Relaxed structures from a DFT study of interstitial Cu at the coherent twin boundary on (111) in InP (F-43m); a rotation twin

They can include metastable forms, forms that only their symmetry keeps from distorting, and reference structures, such as a clean host or a free molecule. Many lattices were held, and may come from another functional. Learned potentials proposed many of the starting structures, and made any amorphous part.

A periodic cell with the fault and a point defect at one site (1 Cu, 120 In and 120 P atoms, charge +1), relaxed in r2SCAN:
241
Lattice="12.6145 -7.283 0 0 14.566 0 0 0 34.3467" pbc="T T T"
P 10.466 -3.618 2.543
P 4.24 0.008 2.544
P 2.128 3.667 2.544
P 2.101 10.872 2.544
P 6.309 -3.64 2.558
P 0.004 0.001 2.613
P 8.417 0.009 2.555
P 6.303 3.638 2.563
P 10.508 3.634 2.559
P 0.004 7.282 2.558
P 4.218 7.283 2.555
P 8.402 7.281 2.559
In 12.598 -4.74 3.341
In 2.195 13.28 3.341
In 6.332 -1.217 3.416
In 10.513 -1.196 3.421
In 4.204 2.426 3.423
In 8.404 2.428 3.425
In 12.598 2.418 3.428
In 10.48 6.049 3.42
In 2.114 6.091 3.416
In 6.306 6.061 3.425
In 4.221 9.7 3.421
In 8.394 9.699 3.428
Cu 0.566 0.325 4.915
P 12.613 -4.9 5.982
P 6.311 -1.201 5.99
P 10.513 -1.231 5.994
P 4.235 2.444 5.997
P 8.422 2.426 5.998
P 12.613 2.413 5.998
P 2.116 6.064 5.99
P 6.314 6.078 5.998
P 10.513 6.069 6.001
P 4.191 9.718 5.994
P 8.397 9.715 5.998
P 2.063 13.372 5.983
In 4.229 -2.424 6.863
In 8.404 -2.43 6.873
In 6.328 1.22 6.877
In 10.514 1.2 6.873
In 12.595 4.822 6.891
In 0.016 4.872 6.863
In 4.221 4.868 6.877
In 8.404 4.85 6.875
In 2.099 8.491 6.873
In 6.297 8.503 6.873
In 10.475 8.495 6.891
In 2.19 1.264 6.964
P 8.402 -2.43 9.446
P 12.612 -2.437 9.435
P 6.306 1.213 9.45
P 10.509 1.208 9.447
P 4.203 4.854 9.45
P 8.404 4.851 9.449
P 2.097 8.491 9.446
P 6.301 8.496 9.447
P 4.195 12.14 9.435
P 2.099 1.212 9.503
P 12.606 4.849 9.459
P 10.502 8.492 9.459
In 12.595 -4.852 10.322
In 6.301 -1.215 10.309
In 10.506 -1.219 10.305
In 4.218 2.435 10.329
In 8.409 2.424 10.313
In 12.61 2.417 10.315
In 2.099 6.064 10.309
In 6.304 6.07 10.313
In 10.501 6.063 10.318
In 4.198 9.708 10.305
In 8.398 9.711 10.315
In 2.096 13.333 10.322
P 12.61 -4.855 12.886
P 6.303 -1.216 12.876
P 10.511 -1.217 12.874
P 4.206 2.429 12.892
P 8.408 2.427 12.88
P 12.612 2.425 12.882
P 2.098 6.068 12.876
P 6.305 6.069 12.88
P 10.509 6.068 12.883
P 4.201 9.713 12.874
P 8.406 9.711 12.882
P 2.1 13.349 12.886
In 10.506 -3.641 13.745
In 4.205 -0.002 13.744
In 8.408 -0.003 13.736
In 12.611 -0.002 13.742
In 2.1 3.644 13.744
In 6.31 3.644 13.747
In 10.51 3.639 13.743
In 4.201 7.284 13.736
In 8.406 7.283 13.743
In 12.611 7.281 13.743
In 2.1 10.92 13.745
In 6.303 10.923 13.742
P 6.305 -3.64 16.311
P 10.51 -3.64 16.314
P -0.001 0.001 16.313
P 4.204 0 16.313
P 8.409 0 16.307
P 12.613 0 16.311
P 2.101 3.643 16.313
P 6.308 3.643 16.316
P 10.511 3.642 16.313
P 4.203 7.285 16.307
P 8.408 7.284 16.313
P 2.101 10.925 16.313
In 10.51 -6.068 17.171
In 4.203 -2.427 17.172
In 8.407 -2.426 17.171
In 12.613 -2.427 17.172
In 2.102 1.215 17.171
In 6.307 1.214 17.17
In 10.51 1.214 17.17
In 4.204 4.858 17.17
In 8.41 4.857 17.173
In 12.613 4.856 17.171
In 2.101 8.497 17.171
In 6.305 8.498 17.17
P 10.513 -6.067 19.743
P 4.205 -2.426 19.744
P 8.409 -2.425 19.743
P 2.103 1.216 19.743
P 6.308 1.216 19.743
P 10.512 1.215 19.742
P 0 4.858 19.744
P 4.205 4.858 19.743
P 8.41 4.858 19.745
P 2.103 8.498 19.743
P 6.307 8.499 19.742
P 0 12.141 19.743
In 8.41 -4.853 20.599
In 2.103 -1.212 20.599
In 6.307 -1.211 20.6
In 10.512 -1.212 20.6
In 0 2.43 20.599
In 4.205 2.43 20.598
In 8.411 2.43 20.6
In 2.103 6.071 20.6
In 6.308 6.072 20.599
In 10.513 6.072 20.6
In 0 9.713 20.599
In 4.205 9.713 20.6
P 8.413 -4.852 23.172
P 2.104 -1.211 23.173
P 6.309 -1.211 23.174
P 10.515 -1.211 23.174
P 0.002 2.43 23.173
P 4.207 2.431 23.172
P 8.413 2.431 23.173
P 2.104 6.072 23.174
P 6.31 6.072 23.173
P 10.515 6.073 23.173
P 0.003 9.714 23.172
P 4.208 9.714 23.173
In 6.311 -3.639 24.032
In 10.515 -3.639 24.031
In 0.003 0.003 24.032
In 4.207 0.003 24.031
In 8.412 0.003 24.03
In 2.105 3.644 24.031
In 6.309 3.644 24.03
In 10.515 3.645 24.031
In 0.002 7.287 24.032
In 4.208 7.286 24.03
In 8.413 7.286 24.031
In 2.105 10.928 24.031
P 6.315 -3.639 26.615
P 10.518 -3.637 26.615
P 0.005 0.004 26.615
P 4.209 0.004 26.614
P 8.415 0.004 26.613
P 2.106 3.645 26.614
P 6.311 3.645 26.613
P 10.518 3.647 26.614
P 0.005 7.29 26.615
P 4.21 7.287 26.613
P 8.416 7.287 26.614
P 2.108 10.929 26.615
In 8.418 -4.853 27.467
In 2.107 -1.21 27.465
In 6.312 -1.21 27.46
In 10.518 -1.209 27.462
In 0.005 2.431 27.465
In 4.209 2.431 27.464
In 8.415 2.432 27.461
In 2.107 6.073 27.46
In 6.313 6.073 27.461
In 10.518 6.073 27.466
In 0.006 9.718 27.467
In 4.211 9.714 27.462
P 8.421 -4.853 30.047
P 2.108 -1.21 30.045
P 6.312 -1.209 30.038
P 10.518 -1.207 30.04
P 0.006 2.431 30.045
P 4.21 2.432 30.043
P 8.417 2.433 30.039
P 2.108 6.072 30.038
P 6.315 6.074 30.039
P 10.518 6.073 30.046
P 0.007 9.72 30.047
P 4.213 9.714 30.04
In 10.522 -6.068 30.9
In 4.213 -2.425 30.888
In 8.415 -2.421 30.887
In 2.108 1.218 30.892
In 6.316 1.219 30.886
In 10.519 1.22 30.89
In 0.006 4.862 30.888
In 4.213 4.861 30.886
In 8.414 4.859 30.892
In 2.11 8.499 30.887
In 6.315 8.501 30.89
In 0.006 12.147 30.9
P 10.522 -6.068 33.49
P 4.213 -2.427 33.47
P 8.41 -2.419 33.466
P 2.122 1.225 33.48
P 6.322 1.222 33.466
P 10.521 1.22 33.47
P 0.005 4.863 33.47
P 4.219 4.864 33.466
P 8.413 4.857 33.473
P 2.111 8.493 33.466
P 6.317 8.501 33.47
P 0.006 12.146 33.49
In 6.316 -3.64 34.324
In 10.512 -3.63 34.307
In 0.023 0.014 34.314
In 4.228 0.001 34.309
In 8.421 0.007 34.322
In 6.312 3.644 34.329
In 10.512 3.644 34.327
In 2.115 3.661 34.308
In 0.006 7.29 34.324
In 4.216 7.289 34.322
In 8.412 7.281 34.327
In 2.113 10.918 34.308

A periodic cell with the fault and a point defect at one site (1 Cu, 120 In and 120 P atoms, charge +1), relaxed in r2SCAN:
241
Lattice="12.6145 -7.283 0 0 14.566 0 0 0 34.3467" pbc="T T T"
P 10.46 -3.607 2.537
Cu 2.105 1.215 2.463
P 6.359 3.675 2.538
P 2.103 10.867 2.537
P 6.283 -3.625 2.562
P 0.042 0.027 2.55
P 4.165 0.025 2.55
P 8.39 0.021 2.561
P 2.102 3.598 2.551
P 10.538 3.657 2.562
P -0.001 7.259 2.562
P 4.209 7.261 2.562
P 8.432 7.303 2.562
In 8.384 -4.84 3.436
In 10.491 -1.193 3.436
In 8.437 2.443 3.436
In 12.611 2.403 3.436
In 6.33 6.091 3.436
In 4.21 9.688 3.436
In 12.496 -4.783 3.495
In 6.311 -1.209 3.457
In 4.323 2.499 3.495
In 2.104 6.075 3.457
In 10.511 6.073 3.458
In 2.103 13.218 3.495
P 8.403 -4.848 6.004
P 12.602 -4.846 6.038
P 6.296 -1.205 6.018
P 10.505 -1.208 6.004
P 4.216 2.437 6.038
P 8.415 2.435 6.004
P 2.102 6.06 6.017
P 6.313 6.074 6.004
P 10.522 6.078 6.018
P 0 9.706 6.005
P 4.204 9.706 6.004
P 2.101 13.341 6.039
In 8.407 -2.423 6.878
In 12.603 -2.411 6.893
In 2.102 1.216 6.868
In 6.324 1.22 6.894
In 10.511 1.216 6.881
In 12.607 4.841 6.894
In 4.216 4.871 6.894
In 8.412 4.86 6.878
In 2.102 8.496 6.878
In 6.307 8.499 6.881
In 10.493 8.503 6.894
In 4.211 12.124 6.894
P 2.1 1.214 9.443
P 8.406 -2.427 9.452
P 12.611 -2.424 9.462
P 6.309 1.214 9.463
P 10.51 1.214 9.454
P 4.205 4.858 9.463
P 8.409 4.856 9.452
P 12.611 4.853 9.463
P 2.1 8.496 9.452
P 6.305 8.497 9.454
P 10.507 8.497 9.463
P 4.205 12.135 9.463
In 8.404 -4.853 10.319
In 12.613 -4.856 10.313
In 2.101 -1.213 10.314
In 6.307 -1.215 10.32
In 10.506 -1.212 10.319
In 4.201 2.427 10.313
In 8.412 2.43 10.319
In 12.612 2.423 10.319
In 2.101 6.072 10.32
In 6.309 6.071 10.319
In 10.507 6.068 10.321
In 4.202 9.706 10.319
P 12.613 -4.858 12.881
P 6.305 -1.216 12.887
P 10.509 -1.215 12.886
P 4.201 2.425 12.881
P 8.408 2.426 12.886
P 12.612 2.424 12.886
P 2.1 6.068 12.887
P 6.306 6.067 12.886
P 10.509 6.067 12.887
P 4.202 9.708 12.886
P 8.406 9.709 12.886
P 2.1 13.351 12.882
In 10.51 -3.644 13.742
In 4.202 -0.002 13.743
In 8.407 -0.002 13.746
In 12.611 -0.003 13.747
In 2.1 3.639 13.743
In 6.304 3.639 13.743
In 10.51 3.639 13.746
In 4.203 7.28 13.746
In 8.407 7.281 13.746
In 12.612 7.281 13.744
In 2.1 10.923 13.743
In 6.304 10.922 13.747
P 10.511 -3.645 16.313
P 4.202 -0.003 16.314
P 8.408 -0.003 16.316
P 12.612 -0.004 16.316
P 2.1 3.638 16.314
P 6.304 3.637 16.313
P 10.51 3.638 16.316
P 4.203 7.279 16.316
P 8.408 7.28 16.316
P 12.613 7.28 16.314
P 2.1 10.922 16.313
P 6.305 10.921 16.316
In 8.408 -2.432 17.171
In 12.612 -2.432 17.172
In 2.1 1.21 17.172
In 6.305 1.21 17.172
In 10.51 1.21 17.173
In 4.202 4.851 17.172
In 8.407 4.851 17.171
In 12.613 4.852 17.172
In 2.1 8.494 17.171
In 6.305 8.493 17.173
In 10.51 8.493 17.172
In 4.202 12.135 17.172
P 8.409 -2.432 19.744
P 2.101 1.21 19.745
P 6.306 1.211 19.744
P 10.511 1.21 19.746
P -0.001 4.852 19.744
P 4.204 4.852 19.744
P 8.408 4.851 19.744
P 2.101 8.494 19.744
P 6.306 8.494 19.746
P 10.511 8.493 19.745
P -0.001 12.135 19.745
P 4.204 12.135 19.745
In 6.307 -1.217 20.598
In 10.511 -1.218 20.599
In -0.001 2.425 20.599
In 4.204 2.424 20.599
In 8.409 2.424 20.599
In 2.102 6.066 20.598
In 6.306 6.066 20.599
In 10.51 6.065 20.598
In -0.001 9.708 20.599
In 4.203 9.707 20.599
In 8.409 9.707 20.599
In 2.102 13.348 20.599
P 8.41 -4.857 23.173
P 6.308 -1.216 23.173
P 10.513 -1.216 23.173
P 0 2.426 23.173
P 4.206 2.426 23.173
P 8.41 2.426 23.173
P 2.103 6.068 23.173
P 6.308 6.067 23.173
P 10.512 6.067 23.173
P 0.001 9.709 23.173
P 4.205 9.709 23.173
P 2.103 13.35 23.173
In 6.308 -3.643 24.029
In 10.512 -3.643 24.03
In 0 -0.001 24.028
In 4.205 -0.001 24.027
In 8.41 -0.001 24.029
In 2.103 3.64 24.027
In 6.308 3.64 24.03
In 10.513 3.64 24.029
In 0 7.282 24.029
In 4.206 7.282 24.029
In 8.41 7.282 24.029
In 2.103 10.923 24.03
P 6.309 -3.64 26.612
P 10.514 -3.639 26.614
P 0.003 0.002 26.611
P 4.207 0.002 26.611
P 8.413 0.003 26.612
P 2.105 3.643 26.611
P 6.311 3.644 26.614
P 10.515 3.643 26.612
P 0.002 7.285 26.612
P 4.208 7.284 26.612
P 8.412 7.286 26.612
P 2.105 10.925 26.614
In 8.412 -4.853 27.461
In 2.105 -1.212 27.457
In 6.31 -1.212 27.457
In 10.514 -1.211 27.461
In 0.003 2.43 27.457
In 4.208 2.43 27.457
In 8.414 2.43 27.461
In 2.105 6.071 27.457
In 6.311 6.072 27.461
In 10.515 6.071 27.457
In 0.003 9.712 27.461
In 4.208 9.712 27.461
P 8.411 -4.85 30.041
P 2.106 -1.211 30.037
P 6.311 -1.209 30.036
P 10.514 -1.207 30.041
P 0.002 2.433 30.037
P 4.21 2.433 30.037
P 8.415 2.433 30.041
P 2.106 6.073 30.036
P 6.313 6.075 30.041
P 10.516 6.074 30.036
P 0.003 9.712 30.041
P 4.209 9.713 30.041
In 10.514 -6.065 30.882
In 4.21 -2.424 30.881
In 8.412 -2.421 30.887
In 2.107 1.219 30.875
In 6.313 1.218 30.882
In 10.516 1.219 30.894
In 0.003 4.862 30.881
In 4.209 4.862 30.882
In 8.416 4.861 30.888
In 2.106 8.499 30.887
In 6.311 8.501 30.894
In 0.003 12.142 30.881
P 10.509 -6.063 33.465
P 4.21 -2.429 33.464
P 8.407 -2.42 33.469
P 12.613 -2.418 33.464
P 2.106 1.219 33.466
P 6.316 1.22 33.465
P 10.515 1.219 33.478
P 4.212 4.865 33.465
P 8.417 4.863 33.47
P 2.105 8.495 33.469
P 6.31 8.502 33.478
P 0.001 12.137 33.464
In 6.311 -3.637 34.327
In 10.512 -3.635 34.303
In 4.22 -0.003 34.295
In 8.414 0.005 34.327
In 6.312 3.648 34.304
In 10.514 3.646 34.327
In 2.105 3.66 34.296
In 0.003 7.289 34.327
In 4.208 7.289 34.327
In 8.411 7.287 34.327
In 12.606 7.281 34.295
In 2.105 10.926 34.303

A periodic cell with the fault and a point defect at one site (1 Cu, 120 In and 120 P atoms, charge +1), relaxed in r2SCAN:
241
Lattice="12.6145 -7.283 0 0 14.566 0 0 0 34.3467" pbc="T T T"
P 10.513 -3.642 2.56
P 4.205 -0.001 2.557
P 8.412 0 2.559
P 2.101 3.643 2.559
P 6.308 3.643 2.559
P 10.511 3.641 2.56
P 0 7.283 2.555
P 4.205 7.283 2.56
P 8.41 7.283 2.554
P 12.612 7.283 2.559
P 2.101 10.922 2.559
P 6.308 10.922 2.559
In 6.309 -1.215 3.399
In 10.515 -1.214 3.407
In 0.001 2.427 3.407
In 4.204 2.429 3.398
In 8.409 2.427 3.407
In 12.612 2.425 3.407
In 2.101 6.072 3.407
In 6.309 6.072 3.407
In 10.508 6.069 3.407
In 4.204 9.711 3.407
In 8.412 9.707 3.407
In 2.101 13.351 3.399
P 12.611 -4.854 5.991
P 6.31 -1.216 5.981
P 10.519 -1.214 5.988
P 4.205 2.431 5.981
P 8.413 2.43 5.991
P 12.611 2.421 5.988
P 2.099 6.075 5.988
P 6.311 6.075 5.988
P 10.506 6.069 5.988
P 4.205 9.707 5.991
P 8.414 9.705 5.988
P 2.099 13.351 5.981
In 8.415 -2.43 6.822
In 2.101 1.215 6.821
In 6.31 1.215 6.82
In 10.51 1.21 6.849
In 0.005 4.855 6.849
In 4.205 4.861 6.822
In 8.405 4.855 6.849
In 12.61 4.852 6.822
In 2.101 8.501 6.849
In 6.31 8.501 6.849
In 10.515 8.493 6.849
In 4.205 12.136 6.821
P 8.468 -2.461 9.411
P 4.206 -2.371 9.428
P 2.152 1.186 9.428
P 6.258 1.186 9.428
P 10.488 1.197 9.437
P 0.027 4.843 9.437
P 8.384 4.843 9.437
P 12.557 4.823 9.411
P 4.205 4.922 9.411
P 2.1 8.526 9.437
P 6.31 8.526 9.437
P 10.536 8.481 9.437
Cu 4.205 -0.001 9.46
In 10.541 -1.225 10.31
In 0.002 2.427 10.329
In 8.408 2.427 10.329
In 12.591 2.409 10.31
In 2.098 6.1 10.31
In 6.312 6.1 10.31
In 10.484 6.059 10.31
In 4.204 9.713 10.33
In 8.433 9.692 10.31
In 6.439 -1.289 10.375
In 4.204 2.579 10.374
In 1.973 13.276 10.375
P 8.418 -4.858 12.879
P 6.322 -1.221 12.918
P 10.52 -1.218 12.879
P 0.013 2.421 12.891
P 4.205 2.445 12.917
P 8.398 2.421 12.891
P 12.607 2.425 12.879
P 2.104 6.079 12.879
P 6.307 6.078 12.879
P 10.506 6.065 12.879
P 4.206 9.726 12.891
P 2.089 13.345 12.918
In 10.517 -3.643 13.747
In 4.205 0.001 13.737
In 10.508 3.64 13.747
In 4.205 7.289 13.747
In 8.43 -0.003 13.766
In 2.096 3.661 13.766
In 6.314 3.661 13.766
In 0.001 7.284 13.752
In 8.41 7.284 13.752
In 12.595 7.28 13.766
In 2.09 10.91 13.766
In 6.321 10.91 13.766
P 6.31 -3.644 16.328
P 10.515 -3.642 16.315
P 4.205 0.001 16.306
P 8.414 0.001 16.328
P 2.101 3.646 16.328
P 6.309 3.647 16.328
P 10.51 3.641 16.315
P 0 7.284 16.319
P 4.205 7.287 16.315
P 8.41 7.284 16.319
P 12.611 7.284 16.328
P 2.1 10.922 16.328
In 10.508 -6.066 17.186
In 4.205 -2.425 17.179
In 8.415 -2.429 17.184
In 12.612 -2.424 17.187
In 2.104 1.214 17.179
In 6.306 1.214 17.179
In 10.516 1.217 17.187
In 4.205 4.862 17.184
In 8.413 4.859 17.187
In 12.61 4.853 17.184
In 2.102 8.494 17.187
In 6.308 8.494 17.186
P 4.205 -2.425 19.747
P 2.103 1.214 19.747
P 6.306 1.215 19.747
P 10.511 -6.068 19.753
P 8.41 -2.427 19.752
P 10.513 1.215 19.753
P -0.001 4.857 19.753
P 4.205 4.858 19.752
P 8.41 4.857 19.753
P 12.613 4.856 19.752
P 2.102 8.497 19.753
P 6.307 8.498 19.753
In 8.409 -4.854 20.613
In 2.102 -1.213 20.609
In 6.307 -1.212 20.609
In 10.511 -1.212 20.613
In 0.001 2.429 20.609
In 4.204 2.429 20.609
In 8.409 2.428 20.609
In 2.102 6.07 20.613
In 6.307 6.07 20.613
In 10.512 6.071 20.613
In 0 9.712 20.613
In 4.204 9.713 20.609
P 8.409 -4.854 23.181
P 2.102 -1.213 23.178
P 6.306 -1.213 23.178
P 10.511 -1.213 23.181
P 0 2.428 23.179
P 4.204 2.429 23.178
P 8.408 2.428 23.179
P 2.102 6.07 23.181
P 6.307 6.07 23.181
P 10.511 6.07 23.181
P -0.001 9.712 23.181
P 4.204 9.713 23.179
In 6.306 -3.64 24.041
In 10.512 -3.641 24.041
In 0 0.001 24.041
In 4.204 0.001 24.04
In 8.408 0.001 24.041
In 2.102 3.642 24.041
In 6.306 3.642 24.041
In 10.511 3.642 24.041
In -0.001 7.284 24.042
In 4.204 7.285 24.041
In 8.409 7.284 24.042
In 2.102 10.926 24.041
P 6.306 -3.64 26.619
P 10.511 -3.641 26.619
P -0.001 0.001 26.619
P 4.204 0.001 26.619
P 8.408 0.001 26.619
P 2.102 3.642 26.619
P 6.306 3.642 26.619
P 10.511 3.642 26.619
P -0.001 7.284 26.62
P 4.204 7.284 26.619
P 8.409 7.284 26.62
P 2.101 10.926 26.619
In 8.409 -4.854 27.472
In 2.102 -1.213 27.472
In 6.306 -1.213 27.472
In 10.511 -1.213 27.472
In 0 2.428 27.472
In 4.204 2.428 27.472
In 8.408 2.428 27.472
In 2.102 6.07 27.472
In 6.306 6.07 27.472
In 10.511 6.07 27.472
In -0.001 9.712 27.472
In 4.204 9.712 27.472
P 8.408 -4.855 30.046
P 2.101 -1.214 30.047
P 6.306 -1.214 30.047
P 10.511 -1.214 30.046
P -0.001 2.427 30.046
P 4.204 2.428 30.047
P 8.408 2.428 30.046
P 2.101 6.069 30.046
P 6.306 6.069 30.046
P 10.512 6.069 30.046
P -0.001 9.711 30.046
P 4.204 9.711 30.046
In 10.511 -6.069 30.897
In 4.204 -2.428 30.898
In 8.409 -2.427 30.898
In 2.102 1.214 30.898
In 6.307 1.214 30.898
In 10.511 1.214 30.897
In -0.001 4.855 30.897
In 4.204 4.856 30.898
In 8.409 4.855 30.897
In 2.102 8.497 30.897
In 6.306 8.496 30.897
In -0.001 12.138 30.898
P 10.511 -6.069 33.474
P 8.409 -2.428 33.476
P 12.613 -2.428 33.474
P 2.101 1.214 33.476
P 6.307 1.214 33.476
P 10.511 1.214 33.474
P 4.204 4.855 33.476
P 8.409 4.855 33.474
P 2.102 8.496 33.474
P 6.306 8.496 33.474
P -0.001 12.138 33.476
P 4.204 12.137 33.476
In 12.613 -7.283 34.325
In 10.512 -3.642 34.326
In 4.204 0 34.323
In 8.41 0 34.325
In 2.101 3.642 34.325
In 6.307 3.642 34.325
In 10.511 3.641 34.326
In -0.001 7.283 34.322
In 4.204 7.283 34.326
In 8.409 7.283 34.322
In 2.102 10.923 34.325
In 6.307 10.923 34.325

A periodic cell with the fault and a point defect at one site (1 Cu, 120 In and 120 P atoms, charge +1), relaxed in r2SCAN:
241
Lattice="12.6145 -7.283 0 0 14.566 0 0 0 34.3467" pbc="T T T"
P 12.613 -7.283 2.565
P 6.306 -3.641 2.563
P 10.511 -3.641 2.566
P 4.204 0 2.565
P 8.408 0.001 2.563
P 12.613 0 2.563
P 2.101 3.642 2.565
P 6.306 3.642 2.566
P 10.511 3.642 2.563
P 4.204 7.283 2.563
P 8.409 7.284 2.563
P 2.101 10.924 2.565
In 8.408 -4.855 3.413
In 2.102 -1.213 3.413
In 6.307 -1.214 3.413
In 10.511 -1.212 3.413
In -0.001 2.428 3.413
In 4.204 2.428 3.413
In 8.41 2.428 3.413
In 12.613 2.427 3.413
In 2.102 6.07 3.413
In 6.307 6.071 3.413
In 10.51 6.069 3.413
In 4.204 9.71 3.413
P 8.408 -4.855 5.993
P 2.103 -1.214 5.994
P 6.31 -1.215 5.992
P 10.512 -1.211 5.993
P -0.001 2.428 5.994
P 4.206 2.429 5.994
P 8.412 2.428 5.993
P 12.613 2.426 5.993
P 2.103 6.073 5.992
P 6.308 6.072 5.993
P 10.51 6.068 5.992
P 4.207 9.71 5.993
In 4.207 -2.428 6.84
In 8.413 -2.428 6.846
In 2.103 1.215 6.84
In 6.31 1.213 6.84
In 0 4.859 6.84
In 4.206 4.859 6.84
In 8.408 4.855 6.847
In 12.613 4.854 6.84
In 2.103 8.501 6.846
In 10.51 8.497 6.84
In 10.512 1.215 6.852
In 6.308 8.497 6.852
P 4.213 -2.432 9.429
P 8.415 -2.429 9.434
P 2.104 1.216 9.443
P 6.317 1.213 9.429
P 10.514 1.215 9.441
P 0 4.866 9.429
P 4.208 4.866 9.429
P 8.407 4.854 9.435
P 12.61 4.851 9.429
P 2.104 8.503 9.434
P 6.309 8.499 9.441
P 10.506 8.495 9.429
In 8.409 -4.853 10.29
In 12.598 -4.842 10.255
In 6.312 -1.214 10.271
In 10.511 -1.211 10.289
In 4.225 2.44 10.256
In 8.413 2.43 10.29
In 2.104 6.074 10.271
In 6.311 6.073 10.29
In 10.511 6.069 10.271
In 0.001 9.71 10.29
In 4.206 9.71 10.289
In 2.104 13.333 10.256
Cu 2.105 1.216 12.661
P 2.105 6.125 12.85
P 8.431 -4.868 12.869
P 2.106 -1.165 12.857
P 6.355 -1.237 12.85
P 10.537 -1.22 12.869
P 0.042 2.41 12.857
P 4.169 2.41 12.857
P 8.393 2.416 12.869
P 10.471 6.047 12.851
P 6.287 6.063 12.869
P -0.001 9.738 12.869
P 4.21 9.738 12.869
In 6.329 -3.654 13.744
In 8.435 -0.007 13.743
In 10.494 3.63 13.743
In -0.001 7.311 13.744
In 4.21 7.311 13.743
In 8.389 7.276 13.743
In 10.509 -3.636 13.761
In 4.313 -0.057 13.802
In 6.315 3.647 13.762
In 2.105 3.768 13.802
In 12.513 7.226 13.801
In 2.105 10.922 13.761
P 6.316 -3.643 16.313
P 10.525 -3.646 16.323
P 4.217 -0.004 16.347
P 8.418 -0.003 16.313
P 6.298 3.637 16.324
P 10.507 3.64 16.313
P 2.104 3.655 16.347
P 0.003 7.292 16.313
P 4.206 7.292 16.313
P 8.406 7.28 16.313
P 12.607 7.279 16.347
P 2.105 10.939 16.323
In 8.415 -2.428 17.181
In 12.611 -2.409 17.196
In 2.105 1.215 17.177
In 6.326 1.212 17.196
In 10.514 1.215 17.185
In 12.605 4.844 17.196
In 4.212 4.873 17.196
In 8.409 4.855 17.181
In 2.105 8.502 17.181
In 6.309 8.497 17.185
In 10.497 8.495 17.196
In 4.218 12.126 17.196
P 8.413 -2.43 19.749
P 2.104 1.213 19.745
P 8.408 4.853 19.749
P 2.103 8.499 19.749
P 4.208 -2.431 19.759
P 6.312 1.213 19.76
P 10.513 1.213 19.752
P 0 4.858 19.759
P 4.207 4.858 19.76
P 6.308 8.496 19.752
P 10.51 8.496 19.759
P -0.001 12.136 19.759
In 8.408 -4.855 20.618
In 2.104 -1.215 20.613
In 6.312 -1.217 20.617
In 10.51 -1.213 20.619
In 0.001 2.427 20.613
In 4.205 2.427 20.613
In 8.414 2.428 20.619
In 2.104 6.073 20.617
In 6.311 6.071 20.619
In 10.509 6.066 20.617
In 0 9.707 20.618
In 4.206 9.706 20.618
P 2.102 -1.215 23.18
P 6.308 -1.216 23.184
P 10.511 -1.215 23.185
P 0 2.426 23.18
P 4.204 2.426 23.181
P 8.41 2.426 23.185
P 2.102 6.069 23.184
P 6.307 6.068 23.185
P 10.511 6.067 23.184
P -0.001 9.708 23.185
P 4.204 9.708 23.185
P 8.408 9.709 23.185
In 10.512 -3.644 24.046
In 4.204 -0.002 24.046
In 8.409 -0.002 24.049
In 2.102 3.64 24.046
In 6.306 3.639 24.046
In 10.512 3.64 24.049
In -0.001 7.281 24.049
In 4.204 7.281 24.049
In 8.409 7.281 24.049
In 2.102 10.923 24.046
In 6.306 10.923 24.049
In -0.001 14.564 24.045
P 10.511 -3.644 26.623
P 4.203 -0.002 26.623
P 8.408 -0.002 26.625
P 12.613 -0.002 26.625
P 2.101 3.64 26.622
P 6.306 3.64 26.623
P 10.511 3.64 26.625
P 4.203 7.281 26.625
P 8.408 7.281 26.625
P 12.613 7.281 26.622
P 2.101 10.923 26.623
P 6.306 10.923 26.625
In 6.305 -1.215 27.48
In 10.511 -1.216 27.479
In -0.001 2.426 27.479
In 4.203 2.426 27.478
In 8.408 2.426 27.48
In 2.101 6.067 27.48
In 6.306 6.067 27.48
In 10.511 6.068 27.48
In -0.001 9.709 27.479
In 4.203 9.709 27.479
In 8.409 9.709 27.479
In 2.101 13.351 27.478
P 12.613 -4.857 30.051
P 6.305 -1.215 30.052
P 10.51 -1.215 30.051
P 4.203 2.427 30.051
P 8.407 2.427 30.052
P 12.613 2.426 30.052
P 2.1 6.068 30.052
P 6.305 6.067 30.052
P 10.511 6.068 30.052
P 4.203 9.71 30.051
P 8.408 9.71 30.052
P 2.1 13.351 30.051
In 8.408 -2.428 30.906
In 12.613 -2.429 30.906
In 2.101 1.213 30.905
In 6.305 1.213 30.906
In 10.51 1.213 30.905
In 4.203 4.854 30.906
In 8.408 4.855 30.906
In 12.613 4.854 30.906
In 2.101 8.496 30.906
In 6.305 8.495 30.905
In 10.51 8.496 30.905
In 4.202 12.138 30.906
P 10.511 -6.069 33.481
P 4.203 -2.428 33.481
P 8.408 -2.428 33.481
P 12.613 -2.428 33.481
P 2.101 1.214 33.481
P 6.305 1.214 33.481
P 10.51 1.214 33.48
P 4.203 4.855 33.481
P 8.408 4.855 33.481
P 12.613 4.855 33.481
P 2.101 8.497 33.481
P 6.306 8.497 33.48
In 12.613 -7.283 34.333
In 6.306 -3.641 34.332
In 10.511 -3.641 34.334
In 4.203 0 34.333
In 8.408 0 34.332
In 12.613 0 34.332
In 2.101 3.641 34.333
In 6.306 3.642 34.334
In 10.511 3.641 34.332
In 4.203 7.283 34.332
In 8.408 7.283 34.332
In 2.101 10.924 34.334
